Relaxed structures from a DFT study of an adlayer of BH on Rh(111)

They can include metastable forms and reference structures, such as a clean host or a free molecule. Learned potentials proposed many of the starting structures, and made any amorphous part.

A slab (BHRh64), relaxed in rev-vdW-DF2 with the first 32 atoms held:
66
Lattice="10.7803 0 0 -5.3901 9.336 0 0 0 22.5" pbc="T T F"
Rh 0 1.556 6
Rh 2.695 1.556 6
Rh 5.39 1.556 6
Rh 8.085 1.556 6
Rh -1.347 3.89 6
Rh 1.347 3.89 6
Rh 4.043 3.89 6
Rh 6.738 3.89 6
Rh -2.695 6.224 6
Rh 0 6.224 6
Rh 2.695 6.224 6
Rh 5.39 6.224 6
Rh -4.043 8.558 6
Rh -1.348 8.558 6
Rh 1.348 8.558 6
Rh 4.043 8.558 6
Rh 1.347 0.778 8.2
Rh 4.043 0.778 8.2
Rh 6.738 0.778 8.2
Rh 9.433 0.778 8.2
Rh 0 3.112 8.2
Rh 2.695 3.112 8.2
Rh 5.39 3.112 8.2
Rh 8.085 3.112 8.2
Rh -1.347 5.446 8.2
Rh 1.347 5.446 8.2
Rh 4.043 5.446 8.2
Rh 6.738 5.446 8.2
Rh -2.695 7.78 8.2
Rh 0 7.78 8.2
Rh 2.695 7.78 8.2
Rh 5.39 7.78 8.2
Rh 2.69 0.003 10.368
Rh 5.391 0.01 10.362
Rh 8.079 0.003 10.373
Rh 10.77 0.009 10.361
Rh 1.342 2.336 10.366
Rh 4.039 2.336 10.367
Rh 6.73 2.328 10.362
Rh 9.432 2.327 10.367
Rh -0.006 4.672 10.366
Rh 2.69 4.673 10.366
Rh 5.385 4.671 10.368
Rh 8.081 4.669 10.366
Rh -1.351 7.006 10.366
Rh 1.353 7.006 10.367
Rh 4.029 7.006 10.362
Rh 6.73 7.006 10.365
Rh 0.012 1.571 12.533
Rh 2.685 1.558 12.532
Rh 5.36 1.574 12.531
Rh -1.356 3.896 12.535
Rh 1.341 3.894 12.53
Rh 4.036 3.898 12.532
Rh 6.734 3.894 12.534
Rh -2.703 6.229 12.529
Rh -0.009 6.229 12.535
Rh 2.688 6.207 12.534
Rh 5.382 6.226 12.535
Rh -4.049 8.565 12.536
Rh -1.353 8.56 12.534
Rh 8.075 1.613 12.59
Rh 1.294 8.539 12.591
Rh 4.089 8.532 12.589
B 8.088 0 13.888
H 8.083 0.006 15.095

A slab (BHRh64), relaxed in rev-vdW-DF2 with the first 32 atoms held:
66
Lattice="10.7803 0 0 -5.3901 9.336 0 0 0 22.5" pbc="T T F"
Rh 0 1.556 6
Rh 2.695 1.556 6
Rh 5.39 1.556 6
Rh 8.085 1.556 6
Rh -1.347 3.89 6
Rh 1.347 3.89 6
Rh 4.043 3.89 6
Rh 6.738 3.89 6
Rh -2.695 6.224 6
Rh 0 6.224 6
Rh 2.695 6.224 6
Rh 5.39 6.224 6
Rh -4.043 8.558 6
Rh -1.348 8.558 6
Rh 1.348 8.558 6
Rh 4.043 8.558 6
Rh 1.347 0.778 8.2
Rh 4.043 0.778 8.2
Rh 6.738 0.778 8.2
Rh 9.433 0.778 8.2
Rh 0 3.112 8.2
Rh 2.695 3.112 8.2
Rh 5.39 3.112 8.2
Rh 8.085 3.112 8.2
Rh -1.347 5.446 8.2
Rh 1.347 5.446 8.2
Rh 4.043 5.446 8.2
Rh 6.738 5.446 8.2
Rh -2.695 7.78 8.2
Rh 0 7.78 8.2
Rh 2.695 7.78 8.2
Rh 5.39 7.78 8.2
Rh 4.048 2.343 10.344
Rh 9.416 2.344 10.342
Rh 6.732 6.993 10.344
Rh 0.002 0.007 10.381
Rh 2.684 0.006 10.378
Rh 5.38 0.006 10.367
Rh 8.086 0.004 10.367
Rh 1.342 2.329 10.381
Rh 6.733 2.338 10.37
Rh -0.003 4.666 10.367
Rh 2.689 4.666 10.368
Rh 5.387 4.67 10.369
Rh 8.079 4.67 10.37
Rh -1.357 7.008 10.367
Rh 1.34 7.006 10.361
Rh 4.041 7.008 10.368
Rh 5.371 1.56 12.529
Rh 8.088 1.558 12.528
Rh -1.348 3.886 12.528
Rh 1.338 3.92 12.541
Rh 4.03 3.886 12.528
Rh 6.731 3.894 12.536
Rh -2.708 6.239 12.529
Rh -0.008 6.227 12.528
Rh 2.691 6.226 12.529
Rh 5.387 6.237 12.528
Rh -1.333 8.55 12.541
Rh 1.341 8.563 12.528
Rh 4.012 8.552 12.541
Rh -0.022 1.569 12.618
Rh 2.698 1.561 12.61
Rh -4.045 8.553 12.61
B 1.332 0.787 13.979
H 1.336 0.785 15.184

A slab (B4H4Rh64), relaxed in rev-vdW-DF2 with the first 32 atoms held:
72
Lattice="10.7803 0 0 -5.3901 9.336 0 0 0 22.5" pbc="T T F"
Rh 0 1.556 6
Rh 2.695 1.556 6
Rh 5.39 1.556 6
Rh 8.085 1.556 6
Rh -1.347 3.89 6
Rh 1.347 3.89 6
Rh 4.043 3.89 6
Rh 6.738 3.89 6
Rh -2.695 6.224 6
Rh 0 6.224 6
Rh 2.695 6.224 6
Rh 5.39 6.224 6
Rh -4.043 8.558 6
Rh -1.348 8.558 6
Rh 1.348 8.558 6
Rh 4.043 8.558 6
Rh 1.347 0.778 8.2
Rh 4.043 0.778 8.2
Rh 6.738 0.778 8.2
Rh 9.433 0.778 8.2
Rh 0 3.112 8.2
Rh 2.695 3.112 8.2
Rh 5.39 3.112 8.2
Rh 8.085 3.112 8.2
Rh -1.347 5.446 8.2
Rh 1.347 5.446 8.2
Rh 4.043 5.446 8.2
Rh 6.738 5.446 8.2
Rh -2.695 7.78 8.2
Rh 0 7.78 8.2
Rh 2.695 7.78 8.2
Rh 5.39 7.78 8.2
Rh 0.006 0.006 10.36
Rh -1.341 2.34 10.36
Rh 1.332 2.328 10.373
Rh 4.029 2.33 10.362
Rh 6.726 2.333 10.369
Rh -2.689 4.675 10.36
Rh -0.016 4.662 10.373
Rh 2.682 4.664 10.362
Rh 5.378 4.667 10.369
Rh -4.037 7.009 10.36
Rh -1.363 6.996 10.373
Rh 1.334 6.998 10.363
Rh 4.031 7.001 10.369
Rh -2.711 9.33 10.373
Rh -0.013 9.332 10.362
Rh 2.683 9.335 10.369
Rh 5.388 1.56 12.531
Rh 8.069 1.553 12.534
Rh 4.04 3.894 12.531
Rh 6.721 3.887 12.534
Rh 2.693 6.229 12.531
Rh 5.374 6.221 12.534
Rh 1.345 8.562 12.531
Rh 4.026 8.555 12.534
Rh -0.067 1.533 12.599
Rh 2.702 1.563 12.647
Rh -1.414 3.867 12.598
Rh 1.355 3.897 12.647
Rh -2.762 6.201 12.599
Rh 0.007 6.231 12.647
Rh -4.109 8.535 12.599
Rh -1.341 8.565 12.647
B 1.31 2.309 13.997
B -0.037 4.643 13.998
B -1.385 6.978 13.997
B -2.733 9.311 13.997
H 1.154 2.219 15.186
H -0.198 4.551 15.185
H -1.545 6.886 15.186
H -2.889 9.222 15.186

A slab (B4H4Rh64), relaxed in rev-vdW-DF2 with the first 32 atoms held:
72
Lattice="10.7803 0 0 -5.3901 9.336 0 0 0 22.5" pbc="T T F"
Rh 0 1.556 6
Rh 2.695 1.556 6
Rh 5.39 1.556 6
Rh 8.085 1.556 6
Rh -1.347 3.89 6
Rh 1.347 3.89 6
Rh 4.043 3.89 6
Rh 6.738 3.89 6
Rh -2.695 6.224 6
Rh 0 6.224 6
Rh 2.695 6.224 6
Rh 5.39 6.224 6
Rh -4.043 8.558 6
Rh -1.348 8.558 6
Rh 1.348 8.558 6
Rh 4.043 8.558 6
Rh 1.347 0.778 8.2
Rh 4.043 0.778 8.2
Rh 6.738 0.778 8.2
Rh 9.433 0.778 8.2
Rh 0 3.112 8.2
Rh 2.695 3.112 8.2
Rh 5.39 3.112 8.2
Rh 8.085 3.112 8.2
Rh -1.347 5.446 8.2
Rh 1.347 5.446 8.2
Rh 4.043 5.446 8.2
Rh 6.738 5.446 8.2
Rh -2.695 7.78 8.2
Rh 0 7.78 8.2
Rh 2.695 7.78 8.2
Rh 5.39 7.78 8.2
Rh 0.003 0.009 10.366
Rh 8.075 0.002 10.37
Rh -1.348 2.341 10.371
Rh 1.331 2.329 10.365
Rh 4.043 2.327 10.362
Rh 6.739 2.336 10.366
Rh -2.691 4.674 10.368
Rh -0.01 4.673 10.364
Rh 2.686 4.675 10.36
Rh 5.392 4.678 10.364
Rh -4.029 7 10.362
Rh -1.359 6.991 10.368
Rh 1.336 6.999 10.366
Rh 4.041 7.001 10.37
Rh -2.702 9.331 10.37
Rh -0.011 9.332 10.366
Rh 8.075 1.539 12.533
Rh -0.032 1.555 12.536
Rh 5.396 1.565 12.531
Rh 4.031 3.886 12.534
Rh 2.695 6.235 12.532
Rh 5.363 6.239 12.533
Rh 1.347 8.564 12.533
Rh 4.032 8.559 12.532
Rh 2.686 1.595 12.593
Rh -1.354 3.861 12.648
Rh 1.375 3.877 12.602
Rh 6.692 3.876 12.603
Rh -4.108 8.546 12.597
Rh -1.338 8.566 12.648
Rh -2.731 6.229 12.654
Rh 0.022 6.234 12.656
B 2.637 0.028 13.952
B 0.049 4.616 14.006
B 8.023 4.617 14
B -1.334 7.023 14.041
H 2.512 0.075 15.149
H 0.126 4.567 15.206
H 7.936 4.568 15.199
H -1.36 7.001 15.242

A slab (B4H4Rh64), relaxed in rev-vdW-DF2 with the first 32 atoms held:
72
Lattice="10.7803 0 0 -5.3901 9.336 0 0 0 22.5" pbc="T T F"
Rh 0 1.556 6
Rh 2.695 1.556 6
Rh 5.39 1.556 6
Rh 8.085 1.556 6
Rh -1.347 3.89 6
Rh 1.347 3.89 6
Rh 4.043 3.89 6
Rh 6.738 3.89 6
Rh -2.695 6.224 6
Rh 0 6.224 6
Rh 2.695 6.224 6
Rh 5.39 6.224 6
Rh -4.043 8.558 6
Rh -1.348 8.558 6
Rh 1.348 8.558 6
Rh 4.043 8.558 6
Rh 1.347 0.778 8.2
Rh 4.043 0.778 8.2
Rh 6.738 0.778 8.2
Rh 9.433 0.778 8.2
Rh 0 3.112 8.2
Rh 2.695 3.112 8.2
Rh 5.39 3.112 8.2
Rh 8.085 3.112 8.2
Rh -1.347 5.446 8.2
Rh 1.347 5.446 8.2
Rh 4.043 5.446 8.2
Rh 6.738 5.446 8.2
Rh -2.695 7.78 8.2
Rh 0 7.78 8.2
Rh 2.695 7.78 8.2
Rh 5.39 7.78 8.2
Rh 2.694 0.006 10.367
Rh 5.39 0 10.371
Rh 1.341 2.338 10.371
Rh 4.037 2.332 10.367
Rh 6.734 2.32 10.361
Rh 9.43 2.326 10.365
Rh 0.005 4.675 10.365
Rh 2.694 4.677 10.372
Rh 5.377 4.67 10.363
Rh 8.08 4.671 10.365
Rh -1.337 7.012 10.361
Rh 1.347 7.012 10.371
Rh 4.03 7.009 10.357
Rh 6.729 7.012 10.362
Rh 2.686 9.332 10.371
Rh 5.382 9.333 10.371
Rh 0.003 1.565 12.534
Rh 2.664 1.574 12.533
Rh -1.36 3.898 12.53
Rh 1.341 3.884 12.534
Rh 4.035 3.881 12.539
Rh 6.731 3.895 12.537
Rh -2.702 6.228 12.536
Rh -4.039 8.569 12.539
Rh 5.362 1.611 12.597
Rh 8.091 1.603 12.606
Rh -0.036 6.196 12.606
Rh 2.695 6.199 12.644
Rh 5.422 6.206 12.602
Rh -1.408 8.556 12.597
Rh 4.064 8.571 12.644
Rh 1.327 8.57 12.69
B 5.283 0.062 13.975
B 8.141 0.08 14.015
B 1.307 6.913 14.016
B 4.101 6.968 13.999
H 5.151 0.141 15.169
H 8.166 0.203 15.212
H 1.216 6.831 15.213
H 4.176 6.927 15.199

A slab (B4H4Rh64), relaxed in rev-vdW-DF2 with the first 32 atoms held:
72
Lattice="10.7803 0 0 -5.3901 9.336 0 0 0 22.5" pbc="T T F"
Rh 0 1.556 6
Rh 2.695 1.556 6
Rh 5.39 1.556 6
Rh 8.085 1.556 6
Rh -1.347 3.89 6
Rh 1.347 3.89 6
Rh 4.043 3.89 6
Rh 6.738 3.89 6
Rh -2.695 6.224 6
Rh 0 6.224 6
Rh 2.695 6.224 6
Rh 5.39 6.224 6
Rh -4.043 8.558 6
Rh -1.348 8.558 6
Rh 1.348 8.558 6
Rh 4.043 8.558 6
Rh 1.347 0.778 8.2
Rh 4.043 0.778 8.2
Rh 6.738 0.778 8.2
Rh 9.433 0.778 8.2
Rh 0 3.112 8.2
Rh 2.695 3.112 8.2
Rh 5.39 3.112 8.2
Rh 8.085 3.112 8.2
Rh -1.347 5.446 8.2
Rh 1.347 5.446 8.2
Rh 4.043 5.446 8.2
Rh 6.738 5.446 8.2
Rh -2.695 7.78 8.2
Rh 0 7.78 8.2
Rh 2.695 7.78 8.2
Rh 5.39 7.78 8.2
Rh 8.08 0 10.367
Rh -1.341 2.346 10.361
Rh 1.338 2.334 10.37
Rh 4.032 2.343 10.356
Rh 6.734 2.342 10.368
Rh -2.693 4.683 10.362
Rh -0.017 4.663 10.364
Rh 2.684 4.666 10.365
Rh 5.392 4.67 10.368
Rh -4.044 7.01 10.372
Rh -1.358 7.004 10.368
Rh 1.338 6.997 10.369
Rh 4.037 7.007 10.368
Rh -5.386 9.332 10.366
Rh -2.707 9.323 10.364
Rh -0.004 9.329 10.362
Rh 5.375 1.559 12.53
Rh 8.073 1.562 12.532
Rh 4.043 3.903 12.534
Rh 6.728 3.871 12.536
Rh 2.694 6.229 12.537
Rh 1.349 8.564 12.53
Rh 4.004 8.575 12.533
Rh -0.052 1.526 12.601
Rh 2.729 1.538 12.596
Rh -1.411 3.875 12.598
Rh 1.356 3.895 12.642
Rh -2.72 6.218 12.648
Rh 0.005 6.235 12.647
Rh 5.334 6.207 12.597
Rh -4.075 8.594 12.601
Rh -1.34 8.597 12.601
B 1.351 2.263 13.953
B -0.029 4.641 13.994
B -1.349 7.043 14.002
B 6.664 7.013 13.96
H 1.324 2.143 15.151
H -0.179 4.552 15.184
H 6.566 7.097 15.158
H -1.36 7.166 15.198

A slab (B6H6Rh64), relaxed in rev-vdW-DF2 with the first 32 atoms held:
76
Lattice="10.7803 0 0 -5.3901 9.336 0 0 0 22.5" pbc="T T F"
Rh 0 1.556 6
Rh 2.695 1.556 6
Rh 5.39 1.556 6
Rh 8.085 1.556 6
Rh -1.347 3.89 6
Rh 1.347 3.89 6
Rh 4.043 3.89 6
Rh 6.738 3.89 6
Rh -2.695 6.224 6
Rh 0 6.224 6
Rh 2.695 6.224 6
Rh 5.39 6.224 6
Rh -4.043 8.558 6
Rh -1.348 8.558 6
Rh 1.348 8.558 6
Rh 4.043 8.558 6
Rh 1.347 0.778 8.2
Rh 4.043 0.778 8.2
Rh 6.738 0.778 8.2
Rh 9.433 0.778 8.2
Rh 0 3.112 8.2
Rh 2.695 3.112 8.2
Rh 5.39 3.112 8.2
Rh 8.085 3.112 8.2
Rh -1.347 5.446 8.2
Rh 1.347 5.446 8.2
Rh 4.043 5.446 8.2
Rh 6.738 5.446 8.2
Rh -2.695 7.78 8.2
Rh 0 7.78 8.2
Rh 2.695 7.78 8.2
Rh 5.39 7.78 8.2
Rh 0.003 0.007 10.371
Rh 8.08 0.007 10.369
Rh -1.349 2.35 10.369
Rh 1.338 2.339 10.361
Rh 4.04 2.35 10.36
Rh 6.741 2.341 10.366
Rh -2.683 4.661 10.372
Rh -0.014 4.662 10.369
Rh 2.69 4.662 10.371
Rh 5.393 4.664 10.367
Rh -4.038 7.002 10.367
Rh -1.352 6.996 10.366
Rh 1.339 7.003 10.369
Rh 4.04 7.003 10.376
Rh -2.71 9.33 10.36
Rh 0.011 9.33 10.363
Rh 4.032 3.914 12.537
Rh 2.698 6.232 12.537
Rh 5.37 6.236 12.536
Rh -4.069 8.555 12.537
Rh 1.357 8.553 12.53
Rh 4.037 8.552 12.537
Rh 2.72 1.542 12.596
Rh 5.355 1.546 12.598
Rh -1.356 8.593 12.598
Rh 0.001 1.531 12.654
Rh 8.081 1.529 12.651
Rh -1.354 3.894 12.719
Rh 1.37 3.902 12.654
Rh 6.702 3.913 12.653
Rh -2.733 6.244 12.653
Rh 0.021 6.241 12.651
B 1.411 2.298 14.012
B 6.678 2.303 14.004
B -1.35 7.069 14.004
B 9.428 2.234 14.075
B 0.085 4.722 14.075
B 7.997 4.719 14.076
H 1.493 2.25 15.211
H 6.586 2.253 15.202
H -1.353 7.174 15.202
H 9.431 2.216 15.275
H 0.102 4.729 15.275
H 7.98 4.729 15.276

A slab (B6H6Rh64), relaxed in rev-vdW-DF2 with the first 32 atoms held:
76
Lattice="10.7803 0 0 -5.3901 9.336 0 0 0 22.5" pbc="T T F"
Rh 0 1.556 6
Rh 2.695 1.556 6
Rh 5.39 1.556 6
Rh 8.085 1.556 6
Rh -1.347 3.89 6
Rh 1.347 3.89 6
Rh 4.043 3.89 6
Rh 6.738 3.89 6
Rh -2.695 6.224 6
Rh 0 6.224 6
Rh 2.695 6.224 6
Rh 5.39 6.224 6
Rh -4.043 8.558 6
Rh -1.348 8.558 6
Rh 1.348 8.558 6
Rh 4.043 8.558 6
Rh 1.347 0.778 8.2
Rh 4.043 0.778 8.2
Rh 6.738 0.778 8.2
Rh 9.433 0.778 8.2
Rh 0 3.112 8.2
Rh 2.695 3.112 8.2
Rh 5.39 3.112 8.2
Rh 8.085 3.112 8.2
Rh -1.347 5.446 8.2
Rh 1.347 5.446 8.2
Rh 4.043 5.446 8.2
Rh 6.738 5.446 8.2
Rh -2.695 7.78 8.2
Rh 0 7.78 8.2
Rh 2.695 7.78 8.2
Rh 5.39 7.78 8.2
Rh 8.081 0.005 10.366
Rh -1.336 2.332 10.366
Rh 1.336 2.323 10.367
Rh 4.029 2.33 10.363
Rh 6.733 2.336 10.373
Rh -2.691 4.68 10.365
Rh -0.017 4.661 10.366
Rh 2.684 4.665 10.364
Rh 5.388 4.67 10.368
Rh -4.045 7.008 10.373
Rh -1.364 7.001 10.362
Rh 1.338 6.997 10.367
Rh 4.043 7.008 10.361
Rh -5.387 9.333 10.374
Rh -2.712 9.328 10.372
Rh -0.012 9.331 10.366
Rh 5.386 1.559 12.533
Rh 8.056 1.571 12.535
Rh 4.039 3.897 12.532
Rh 6.728 3.874 12.536
Rh 2.696 6.23 12.535
Rh 1.346 8.559 12.537
Rh -1.408 3.868 12.601
Rh 1.357 3.895 12.648
Rh 0.006 6.231 12.648
Rh 5.346 6.193 12.605
Rh 3.98 8.556 12.604
Rh -0.038 1.56 12.652
Rh 2.716 1.567 12.653
Rh -2.716 6.206 12.651
Rh -4.067 8.553 12.711
Rh -1.33 8.569 12.653
B 10.653 0.004 14.032
B 1.357 2.35 14.046
B -0.038 4.636 14.002
B 6.676 6.893 14.033
B -1.329 6.994 14.048
B 2.759 0.037 14.073
H 1.329 2.325 15.246
H -0.19 4.552 15.192
H 6.575 6.801 15.227
H -1.36 6.985 15.248
H 5.131 9.299 15.226
H 2.766 0.038 15.273

A slab (B6H6Rh64), relaxed in rev-vdW-DF2 with the first 32 atoms held:
76
Lattice="10.7803 0 0 -5.3901 9.336 0 0 0 22.5" pbc="T T F"
Rh 0 1.556 6
Rh 2.695 1.556 6
Rh 5.39 1.556 6
Rh 8.085 1.556 6
Rh -1.347 3.89 6
Rh 1.347 3.89 6
Rh 4.043 3.89 6
Rh 6.738 3.89 6
Rh -2.695 6.224 6
Rh 0 6.224 6
Rh 2.695 6.224 6
Rh 5.39 6.224 6
Rh -4.043 8.558 6
Rh -1.348 8.558 6
Rh 1.348 8.558 6
Rh 4.043 8.558 6
Rh 1.347 0.778 8.2
Rh 4.043 0.778 8.2
Rh 6.738 0.778 8.2
Rh 9.433 0.778 8.2
Rh 0 3.112 8.2
Rh 2.695 3.112 8.2
Rh 5.39 3.112 8.2
Rh 8.085 3.112 8.2
Rh -1.347 5.446 8.2
Rh 1.347 5.446 8.2
Rh 4.043 5.446 8.2
Rh 6.738 5.446 8.2
Rh -2.695 7.78 8.2
Rh 0 7.78 8.2
Rh 2.695 7.78 8.2
Rh 5.39 7.78 8.2
Rh 0.003 0.002 10.37
Rh -1.343 2.339 10.371
Rh 1.331 2.331 10.364
Rh 4.031 2.33 10.366
Rh 6.734 2.344 10.366
Rh -2.692 4.67 10.37
Rh -0.013 4.657 10.367
Rh 2.684 4.664 10.363
Rh 5.393 4.667 10.37
Rh -4.039 7.007 10.371
Rh -1.364 6.999 10.364
Rh 1.336 6.998 10.366
Rh 4.039 7.012 10.366
Rh -2.708 9.325 10.368
Rh -0.011 9.332 10.363
Rh 2.698 9.335 10.37
Rh 5.389 1.559 12.533
Rh 4.039 3.896 12.534
Rh 6.713 3.889 12.532
Rh 2.694 6.227 12.533
Rh 1.344 8.564 12.535
Rh 4.017 8.556 12.532
Rh 8.036 1.543 12.605
Rh 5.341 6.211 12.605
Rh -0.023 1.539 12.654
Rh 2.703 1.561 12.656
Rh -1.385 3.895 12.654
Rh 1.368 3.902 12.654
Rh -2.717 6.207 12.654
Rh 0.008 6.229 12.656
Rh -4.08 8.562 12.655
Rh -1.327 8.57 12.654
B 2.702 0.008 14.05
B 9.349 2.284 14.012
B 0.01 4.676 14.05
B 6.657 6.953 14.012
B 1.359 2.327 14.051
B -1.335 6.995 14.051
H 9.256 2.239 15.21
H -0.018 4.653 15.25
H 6.563 6.906 15.21
H -2.714 9.321 15.249
H 1.328 2.316 15.251
H -1.366 6.986 15.25

A slab (B6H6Rh64), relaxed in rev-vdW-DF2 with the first 32 atoms held:
76
Lattice="10.7803 0 0 -5.3901 9.336 0 0 0 22.5" pbc="T T F"
Rh 0 1.556 6
Rh 2.695 1.556 6
Rh 5.39 1.556 6
Rh 8.085 1.556 6
Rh -1.347 3.89 6
Rh 1.347 3.89 6
Rh 4.043 3.89 6
Rh 6.738 3.89 6
Rh -2.695 6.224 6
Rh 0 6.224 6
Rh 2.695 6.224 6
Rh 5.39 6.224 6
Rh -4.043 8.558 6
Rh -1.348 8.558 6
Rh 1.348 8.558 6
Rh 4.043 8.558 6
Rh 1.347 0.778 8.2
Rh 4.043 0.778 8.2
Rh 6.738 0.778 8.2
Rh 9.433 0.778 8.2
Rh 0 3.112 8.2
Rh 2.695 3.112 8.2
Rh 5.39 3.112 8.2
Rh 8.085 3.112 8.2
Rh -1.347 5.446 8.2
Rh 1.347 5.446 8.2
Rh 4.043 5.446 8.2
Rh 6.738 5.446 8.2
Rh -2.695 7.78 8.2
Rh 0 7.78 8.2
Rh 2.695 7.78 8.2
Rh 5.39 7.78 8.2
Rh 5.38 0.006 10.37
Rh 8.086 0.016 10.36
Rh 1.344 2.336 10.369
Rh 4.036 2.339 10.372
Rh 6.739 2.346 10.371
Rh 9.418 2.331 10.368
Rh -0.01 4.662 10.365
Rh 2.684 4.659 10.365
Rh 5.407 4.657 10.365
Rh 8.074 4.659 10.372
Rh -1.36 7.005 10.364
Rh 1.339 7.01 10.372
Rh 4.05 7.008 10.36
Rh 6.721 6.996 10.37
Rh -2.693 9.332 10.361
Rh 5.376 9.331 10.366
Rh 1.326 3.909 12.534
Rh 0 6.234 12.531
Rh 2.686 6.231 12.535
Rh 1.339 8.549 12.537
Rh -1.346 8.551 12.531
Rh 2.667 1.548 12.595
Rh 5.38 1.541 12.648
Rh 0.003 1.567 12.647
Rh 4.01 3.949 12.598
Rh 5.332 6.207 12.599
Rh 3.981 8.544 12.597
Rh -4.037 8.569 12.645
Rh 8.068 1.54 12.665
Rh -1.328 3.907 12.657
Rh 6.715 3.902 12.664
Rh -2.684 6.235 12.652
B 3.993 2.373 13.96
B 6.703 6.981 14.003
B 5.357 9.312 14.002
B -1.315 2.345 14.056
B 6.704 2.301 14.057
B -2.674 4.699 14.055
H 3.888 2.459 15.156
H 6.541 6.894 15.191
H 5.204 9.224 15.191
H -1.338 2.333 15.256
H 6.698 2.323 15.257
H -2.695 4.683 15.255

A slab (B8H8Rh64), relaxed in rev-vdW-DF2 with the first 32 atoms held:
80
Lattice="10.7803 0 0 -5.3901 9.336 0 0 0 22.5" pbc="T T F"
Rh 0 1.556 6
Rh 2.695 1.556 6
Rh 5.39 1.556 6
Rh 8.085 1.556 6
Rh -1.347 3.89 6
Rh 1.347 3.89 6
Rh 4.043 3.89 6
Rh 6.738 3.89 6
Rh -2.695 6.224 6
Rh 0 6.224 6
Rh 2.695 6.224 6
Rh 5.39 6.224 6
Rh -4.043 8.558 6
Rh -1.348 8.558 6
Rh 1.348 8.558 6
Rh 4.043 8.558 6
Rh 1.347 0.778 8.2
Rh 4.043 0.778 8.2
Rh 6.738 0.778 8.2
Rh 9.433 0.778 8.2
Rh 0 3.112 8.2
Rh 2.695 3.112 8.2
Rh 5.39 3.112 8.2
Rh 8.085 3.112 8.2
Rh -1.347 5.446 8.2
Rh 1.347 5.446 8.2
Rh 4.043 5.446 8.2
Rh 6.738 5.446 8.2
Rh -2.695 7.78 8.2
Rh 0 7.78 8.2
Rh 2.695 7.78 8.2
Rh 5.39 7.78 8.2
Rh -0.001 0.008 10.371
Rh 2.68 -0.001 10.357
Rh 8.079 0.013 10.362
Rh -1.352 2.339 10.379
Rh 1.33 2.324 10.371
Rh 4.038 2.337 10.365
Rh 6.735 2.336 10.367
Rh -2.684 4.662 10.376
Rh -0.016 4.66 10.37
Rh 2.689 4.659 10.366
Rh 5.389 4.668 10.37
Rh -4.039 7.004 10.37
Rh -1.361 6.993 10.363
Rh 1.339 7.005 10.365
Rh 4.049 7.002 10.371
Rh 0.003 9.332 10.366
Rh 4.026 3.906 12.537
Rh 2.695 6.231 12.535
Rh 5.371 6.223 12.538
Rh 1.353 8.548 12.534
Rh 5.366 1.55 12.601
Rh 2.712 1.567 12.648
Rh -4.057 8.543 12.645
Rh 4.002 8.536 12.609
Rh -1.34 8.565 12.647
Rh -0.014 1.549 12.716
Rh 8.063 1.54 12.654
Rh -1.358 3.896 12.724
Rh 1.368 3.903 12.655
Rh 6.696 3.914 12.655
Rh -2.724 6.229 12.656
Rh 0.024 6.239 12.652
B 6.665 2.314 14.015
B 5.337 9.205 14.037
B 9.37 2.284 14.105
B 1.433 2.381 14.078
B 0.081 4.72 14.08
B 7.974 4.715 14.086
B -1.324 7.022 14.051
B -2.673 9.333 14.051
H 6.568 2.26 15.213
H 5.244 9.114 15.232
H 9.335 2.269 15.303
H 1.434 2.379 15.277
H 0.093 4.722 15.28
H 7.955 4.721 15.285
H -1.345 7.004 15.251
H -2.709 9.325 15.25

A slab (B8H8Rh64), relaxed in rev-vdW-DF2 with the first 32 atoms held:
80
Lattice="10.7803 0 0 -5.3901 9.336 0 0 0 22.5" pbc="T T F"
Rh 0 1.556 6
Rh 2.695 1.556 6
Rh 5.39 1.556 6
Rh 8.085 1.556 6
Rh -1.347 3.89 6
Rh 1.347 3.89 6
Rh 4.043 3.89 6
Rh 6.738 3.89 6
Rh -2.695 6.224 6
Rh 0 6.224 6
Rh 2.695 6.224 6
Rh 5.39 6.224 6
Rh -4.043 8.558 6
Rh -1.348 8.558 6
Rh 1.348 8.558 6
Rh 4.043 8.558 6
Rh 1.347 0.778 8.2
Rh 4.043 0.778 8.2
Rh 6.738 0.778 8.2
Rh 9.433 0.778 8.2
Rh 0 3.112 8.2
Rh 2.695 3.112 8.2
Rh 5.39 3.112 8.2
Rh 8.085 3.112 8.2
Rh -1.347 5.446 8.2
Rh 1.347 5.446 8.2
Rh 4.043 5.446 8.2
Rh 6.738 5.446 8.2
Rh -2.695 7.78 8.2
Rh 0 7.78 8.2
Rh 2.695 7.78 8.2
Rh 5.39 7.78 8.2
Rh 5.385 0.014 10.363
Rh 8.09 0.015 10.362
Rh 1.346 2.326 10.37
Rh 4.05 2.331 10.371
Rh 6.737 2.346 10.377
Rh 9.423 2.329 10.363
Rh -0.002 4.657 10.368
Rh 2.694 4.659 10.367
Rh 5.4 4.662 10.374
Rh 8.073 4.662 10.374
Rh -1.364 6.999 10.359
Rh 1.345 7.006 10.373
Rh 4.057 7 10.361
Rh 6.736 6.994 10.377
Rh -2.69 9.332 10.369
Rh 5.383 9.333 10.367
Rh 1.337 3.904 12.539
Rh 0.006 6.231 12.538
Rh 2.672 6.241 12.537
Rh 1.344 8.549 12.541
Rh -0.008 1.572 12.646
Rh 2.691 1.572 12.644
Rh -1.305 8.531 12.59
Rh 3.989 8.54 12.598
Rh 5.393 1.54 12.664
Rh 8.072 1.542 12.665
Rh -1.325 3.906 12.654
Rh 4.002 3.916 12.654
Rh 6.729 3.896 12.733
Rh -2.673 6.227 12.652
Rh 5.355 6.231 12.653
Rh -4.047 8.566 12.688
B -2.595 9.334 14.019
B 5.296 9.332 14.024
B 6.731 2.244 14.094
B -1.315 2.35 14.061
B 4.003 2.356 14.055
B -2.609 4.713 14.086
B 5.288 4.717 14.087
B 6.734 6.973 14.063
H -2.451 9.265 15.21
H 5.15 9.264 15.215
H 6.735 2.219 15.293
H -1.341 2.347 15.26
H 4.027 2.353 15.255
H -2.586 4.72 15.285
H 5.268 4.723 15.286
H 6.734 6.939 15.262
